Relaxed structures: Pnma Tl2BeF4(001) on I-42d CuGaSe2(110)

2 cells of Tl2BeF4(001) on 2 of CuGaSe2(110), with [100] along [1-10]; the film is strained by +4.1% and −3.7% in the plane and −0.2% along its normal. The learned potential PET-MAD placed the film on the substrate, for up to three pairs of terminations. DFT then relaxed up to 6 Å on each side of the interface, with the rest of the substrate held and the rest of the film rigid, and the same atoms of each slab alone.

The interface (16 Be, 24 Cu, 64 F, 24 Ga, 48 Se and 32 Tl atoms), relaxed in r2SCAN+rVV10:
208
Lattice="4.6083 6.4309 0 -8.9742 6.4309 0 0 0 57.6" pbc="T T F"
Se -3.401 2.473 6.862
Se -5.584 8.904 6.862
Se -7.938 5.701 7.203
Se -1.146 5.7 7.203
Cu -1.494 3.41 7.807
Ga -5.898 6.819 7.782
Ga 0.893 6.819 7.782
Cu -3.676 9.841 7.807
Cu -6.474 9.459 9.003
Cu 0.317 9.459 9.003
Se 0.098 2.423 9.216
Se -4.485 5.522 9.211
Se 2.306 5.522 9.211
Ga -2.25 6.434 9.201
Ga 4.541 6.435 9.201
Se -2.085 8.853 9.216
Se -5.537 8.832 11.147
Se 1.254 8.832 11.147
Ga -1.067 3.226 11.171
Se -7.863 5.647 11.191
Se -1.071 5.647 11.191
Cu -5.586 6.423 11.157
Cu 1.205 6.423 11.157
Ga -3.25 9.657 11.171
Se -4.448 5.639 13.135
Se 2.343 5.639 13.135
Cu 0 0 13.15
Se 0.021 2.399 13.165
Ga -4.487 3.215 13.15
Ga 2.304 3.215 13.15
Cu -2.183 6.431 13.15
Se -2.161 8.83 13.165
Se -3.356 2.424 15.143
Cu -1.091 3.215 15.128
Se -1.07 5.615 15.113
Ga -5.579 6.431 15.128
Ga 1.213 6.431 15.128
Se -5.539 8.855 15.143
Cu -3.274 9.646 15.128
Se -3.253 12.045 15.113
Ga 0 0 17.106
Se 0.039 2.424 17.09
Cu -4.487 3.215 17.106
Cu 2.304 3.215 17.106
Se -4.466 5.615 17.121
Se 2.326 5.615 17.121
Ga -2.183 6.431 17.106
Se -2.144 8.855 17.09
Ga -1.091 3.215 19.084
Se -7.843 5.639 19.099
Se -1.052 5.639 19.099
Cu -5.579 6.431 19.084
Cu 1.213 6.431 19.084
Se -5.557 8.83 19.068
Se 1.234 8.83 19.068
Ga -3.274 9.646 19.084
Se -4.448 5.639 21.046
Se 2.343 5.639 21.046
Cu 0 0 21.062
Se 0.021 2.399 21.077
Ga -4.487 3.215 21.062
Ga 2.304 3.215 21.062
Cu -2.183 6.431 21.062
Se -2.161 8.83 21.077
Cu -1.091 3.215 23.039
Se -1.07 5.615 23.024
Ga -5.579 6.431 23.039
Ga 1.213 6.431 23.039
Cu -3.274 9.646 23.039
Se -3.253 12.045 23.024
Se -3.356 2.424 23.055
Se -5.539 8.855 23.055
Ga 0.006 0.019 25.003
Se -0.021 2.436 25.015
Cu 2.246 3.213 24.996
Se -4.433 5.6 25.044
Se 2.333 5.616 25.048
Ga -2.159 6.443 25.016
Se -2.121 8.865 24.976
Cu -4.447 3.188 25.078
Se -7.756 5.656 26.943
Se -5.555 8.761 26.898
Ga -3.306 9.662 26.938
Ga -1.213 3.188 27.021
Se -0.99 5.613 26.987
Cu -5.401 6.324 27.132
Se 1.161 8.697 27.078
Cu 1.401 6.219 27.227
Ga 2.056 3.687 28.286
Cu -2.584 6.595 28.379
Cu 4.354 6.588 28.524
Ga -0.154 9.736 28.864
Se 0.069 2.497 28.958
Se -2.4 8.877 28.99
Se -4.505 5.613 29.21
Se 2.368 5.708 29.347
F 0.249 8.981 30.577
Tl -7.258 5.798 30.83
Tl -1.821 2.121 31.735
F -1.613 10.195 31.949
Tl -2.542 6.355 32.102
Be -0.252 9.528 32.066
F -4.545 10.809 32.218
Tl 1.993 3.054 32.356
F -5.462 7.003 32.441
F -3.74 4.059 32.5
F 2.379 5.864 32.513
F 0.1 0.442 32.703
F -0.758 4.372 32.71
Be 3.834 5.61 32.941
F -0.309 8.316 32.996
Be -5.311 7.025 33.981
Be -0.794 3.951 34.199
Tl -3.09 9.878 34.24
F -1.592 2.621 34.37
F -3.81 6.801 34.384
F -5.739 8.442 34.496
F -5.143 11.7 34.455
Tl 1.051 6.628 34.565
F 0.681 3.773 34.663
F -6.163 5.915 34.664
F -1.467 5.051 35.059
Tl -4.032 4.102 35.197
Tl 0.531 0.925 35.409
Tl 2.766 4.006 36.567
Tl -1.84 7.257 36.613
F 2.872 6.848 37.028
F 0.834 8.305 37.021
F -1.615 10.063 37.028
F -3.654 11.52 37.021
Tl -1.157 3.37 37.575
F 0.581 5.845 37.594
Tl -5.644 6.586 37.575
F -3.906 9.06 37.594
Be 1.5 7.09 37.696
Be -2.987 10.306 37.696
F 1.268 2.03 37.85
F -3.219 5.245 37.85
F 1.78 7.472 39.191
F -2.707 10.688 39.191
Be 1.549 2.41 39.344
Be -2.938 5.626 39.344
F 2.462 3.661 39.453
Tl 4.207 6.125 39.46
F -2.025 6.876 39.453
Tl -0.28 9.34 39.46
F 0.18 2.651 40.019
F -2.27 4.408 40.012
F -4.307 5.867 40.019
F -6.757 7.623 40.012
Tl 0.341 5.471 40.436
Tl -4.146 8.687 40.436
Tl -1.965 2.253 41.686
Tl -6.452 5.468 41.686
F 2.476 5.852 42.102
F 0.027 7.62 42.107
F -2.011 9.068 42.102
F -4.46 10.835 42.107
F 0.158 0.439 42.673
Tl 1.907 2.901 42.664
F -4.329 3.654 42.673
Tl -2.58 6.117 42.664
Be 3.848 5.623 42.776
Be -0.639 8.838 42.776
F -0.513 4.247 42.93
F -5 7.462 42.93
F 3.56 5.251 44.271
F -0.927 8.466 44.271
Be -0.801 3.872 44.426
Be -5.288 7.087 44.426
F -1.725 2.628 44.527
F -6.212 5.844 44.527
Tl 1.14 6.594 44.544
Tl -3.347 9.81 44.544
F 0.569 3.643 45.101
F -1.466 5.088 45.099
F -3.918 6.858 45.101
F -5.953 8.303 45.099
Tl 0.407 0.814 45.522
Tl -4.081 4.029 45.522
Tl 2.763 4.111 46.836
Tl -1.724 7.326 46.836
F 2.905 6.883 47.501
F 0.857 8.349 47.499
F -1.582 10.098 47.501
F -3.63 11.565 47.499
Tl -1.196 3.322 47.684
Tl -5.683 6.537 47.684
F 1.357 2.148 47.878
F -3.13 5.363 47.878
F 0.597 5.824 47.901
F -3.89 9.039 47.901
Be 1.494 7.074 48.129
Be -2.993 10.29 48.129
Be 1.572 2.451 49.403
Be -2.915 5.667 49.403
F 2.469 3.7 49.603
F -2.018 6.915 49.603
F 1.663 7.306 49.65
F -2.824 10.521 49.65
Tl 4.316 6.267 49.825
Tl -0.171 9.483 49.825
F 0.167 2.688 49.993
F -2.247 4.412 50
F -4.32 5.904 49.993
F -6.734 7.628 50
Tl 0.183 5.258 50.665
Tl -4.304 8.474 50.665

The strained slab of Pnma Tl2BeF4(001) alone (16 Be, 64 F and 32 Tl atoms), relaxed in r2SCAN+rVV10:
112
Lattice="4.6083 6.4309 0 -8.9742 6.4309 0 0 0 33.6" pbc="T T F"
Tl -6.862 5.357 7.048
Tl -2.367 2.144 7.054
F -0.058 7.702 7.996
F -4.546 10.918 7.995
F 2.574 6.274 8.065
F -1.91 9.492 8.063
Tl 1.995 2.959 8.247
Tl -2.489 6.174 8.247
F -0.863 3.754 8.4
F -5.361 6.946 8.412
F -4.065 3.657 8.49
F -8.555 6.875 8.491
Be 3.919 5.794 8.645
Be -0.566 9.009 8.644
Be -0.8 3.829 9.947
Be -5.282 7.05 9.957
F 3.663 5.472 10.162
F -0.823 8.689 10.161
F 0.7 3.772 10.389
F -1.371 5.217 10.398
Tl 1.168 6.674 10.36
F -3.778 7.002 10.387
F -5.85 8.445 10.39
Tl -3.316 9.894 10.362
F -1.602 2.674 10.588
F -6.077 5.907 10.628
Tl 0.508 0.925 11.305
Tl -3.977 4.138 11.305
Tl 2.718 4.055 12.481
Tl -1.769 7.271 12.481
F 2.87 6.842 12.997
F 0.832 8.299 12.99
F -1.617 10.057 12.997
F -3.655 11.515 12.99
Tl -1.159 3.365 13.544
Tl -5.646 6.58 13.544
F 0.579 5.839 13.563
F -3.908 9.055 13.563
Be 1.498 7.085 13.665
Be -2.989 10.3 13.665
F 1.267 2.024 13.819
F -3.22 5.239 13.819
F 1.778 7.466 15.161
F -2.709 10.682 15.161
Be 1.548 2.405 15.313
Be -2.939 5.62 15.313
F 2.461 3.655 15.422
Tl 4.206 6.119 15.43
F -2.027 6.87 15.422
Tl -0.281 9.335 15.43
F 0.178 2.646 15.988
F -2.272 4.402 15.981
F -4.309 5.861 15.988
F -6.759 7.617 15.981
Tl 0.339 5.465 16.405
Tl -4.148 8.681 16.405
Tl -1.967 2.247 17.655
Tl -6.454 5.463 17.655
F 2.474 5.847 18.071
F 0.026 7.614 18.076
F -2.012 9.062 18.071
F -4.461 10.83 18.076
F 0.157 0.433 18.642
Tl 1.906 2.895 18.633
F -4.33 3.648 18.642
Tl -2.581 6.111 18.633
Be 3.846 5.617 18.745
Be -0.641 8.832 18.745
F -0.514 4.241 18.899
F -5.002 7.457 18.899
F 3.558 5.245 20.241
F -0.929 8.461 20.241
Be -0.803 3.866 20.395
Be -5.29 7.082 20.395
F -1.726 2.622 20.496
F -6.213 5.838 20.496
Tl 1.138 6.589 20.513
Tl -3.349 9.804 20.513
F 0.567 3.637 21.07
F -1.467 5.082 21.069
F -3.92 6.853 21.07
F -5.955 8.297 21.069
Tl 0.405 0.808 21.491
Tl -4.082 4.024 21.491
Tl 2.762 4.105 22.805
Tl -1.725 7.321 22.805
F 2.903 6.877 23.47
F 0.855 8.343 23.468
F -1.584 10.092 23.47
F -3.632 11.559 23.468
Tl -1.198 3.316 23.653
Tl -5.685 6.531 23.653
F 1.356 2.142 23.847
F -3.131 5.358 23.847
F 0.595 5.818 23.871
F -3.892 9.033 23.871
Be 1.493 7.069 24.098
Be -2.994 10.284 24.098
Be 1.57 2.446 25.372
Be -2.917 5.661 25.372
F 2.467 3.694 25.572
F -2.02 6.91 25.572
F 1.661 7.3 25.619
F -2.826 10.515 25.619
Tl 4.315 6.262 25.794
Tl -0.172 9.477 25.794
F 0.166 2.683 25.963
F -2.249 4.407 25.969
F -4.322 5.898 25.963
F -6.736 7.622 25.969
Tl 0.181 5.253 26.634
Tl -4.306 8.468 26.634
